Relaxed crystal structures

Lu4AsS3 (I4/mmm), relaxed in r2SCAN+rVV10:
{"group": "I4/mmm", "cell": {"a": 5.428, "c": 10.843}, "sites": [["Lu", "4c", 0, 0.5, 0], ["Lu", "4e", 0, 0, 0.2516], ["As", "2a", 0, 0, 0], ["S", "2b", 0, 0, 0.5], ["S", "4d", 0, 0.5, 0.25]]}

Sc5AsSe4 (Immm), relaxed in r2SCAN+rVV10:
{"group": "Immm", "cell": {"a": 3.851, "b": 5.435, "c": 19.276}, "sites": [["Sc", "2a", 0, 0, 0], ["Sc", "4i", 0, 0, 0.2013], ["Sc", "4i", 0, 0, 0.4042], ["As", "2d", 0.5, 0, 0.5], ["Se", "4j", 0.5, 0, 0.101], ["Se", "4j", 0.5, 0, 0.3011]]}

Sc5AsSe4 (Immm), relaxed in PBEsol:
{"group": "Immm", "cell": {"a": 3.82, "b": 5.391, "c": 19.109}, "sites": [["Sc", "2a", 0, 0, 0], ["Sc", "4i", 0, 0, 0.2011], ["Sc", "4i", 0, 0, 0.4036], ["As", "2d", 0.5, 0, 0.5], ["Se", "4j", 0.5, 0, 0.1008], ["Se", "4j", 0.5, 0, 0.301]]}
